Crystal record: W6RhNi (Pm-3)

W6RhNi was built from Nb6RhNi (Pm-3; itself a constructed crystal) by replacing Nb by W.

How was it computed?
r2SCAN: meta-GGA DFT (our DFT code), gave the structure
HSE06: hybrid DFT (our DFT code), relaxed for itself
PBEsol: plane-wave DFT (our DFT code), relaxed for itself
MACE-MPA-0: machine-learned potential, relaxed for itself

Computing times, on virtual CPUs of a shared AMD EPYC server
Method | k-points | One run
r2SCAN (our DFT code) | 8×8×8 | 38 s on 1 CPU
PBEsol (our DFT code) | 8×8×8 | 30 s on 1 CPU
MS-B86bl (VASP) | 8×8×8 | not given
r2SCAN+rVV10 (our DFT code) | 8×8×8 | 22 s on 1 CPU
HSE06 (our DFT code) | 7×7×7 | 28 s on 6 CPUs
MACE-MPA-0 | n/a | under 1 s on 1 CPU
One run is the wall time to compute the 8-atom cell from scratch, at fixed geometry with those k-points, plus any analysis of its bands, orbitals and charges, which differs between methods.

The properties listed below are for a state with no moment on Ni. HSE06 tends to make a metal's bands too wide and its moments too large, so a GGA is often nearer to measurement. The density of states is a broadened average over interpolated bands, and can be 20% or more from the value at the Fermi level itself.

Where are the atoms?
The crystal is cubic (Pm-3). Its primitive cell in extended XYZ format, in Å:
8
Lattice="4.9361 0 0 0 4.9361 0 0 0 4.9361" pbc="T T T"
Ni 0 0 0
W 1.228 0 2.468
W 3.708 0 2.468
W 2.468 1.228 0
W 2.468 3.708 0
W 0 2.468 1.228
W 0 2.468 3.708
Rh 2.468 2.468 2.468

What is known of its stability?
At 0 K, PBEsol finds an imaginary vibration in a supercell of 64 atoms, which may only come from too few k-points. In r2SCAN it is unstable against its elements.

What does the calculation predict?
Formation energy (eV/atom): r2SCAN gives 0.140, HSE06 gives 0.202, PBEsol gives 0.094, MACE-MPA-0 gives 0.067
Volume per atom (Å³): r2SCAN gives 15.03, HSE06 gives 14.93, PBEsol gives 14.85, MACE-MPA-0 gives 14.99
Bulk modulus (GPa): PBEsol gives 307, MACE-MPA-0 gives 286
Density of states at E_F (states/eV per atom): r2SCAN gives 1.08, HSE06 gives 0.94, PBEsol gives 1.11
Shear modulus (GPa): PBEsol gives 122, MACE-MPA-0 gives 105
Debye temperature from elasticity (K): PBEsol gives 356, MACE-MPA-0 gives 332

It has no band gap in r2SCAN, and the states at the Fermi level are mainly W d. It has none in HSE06 either.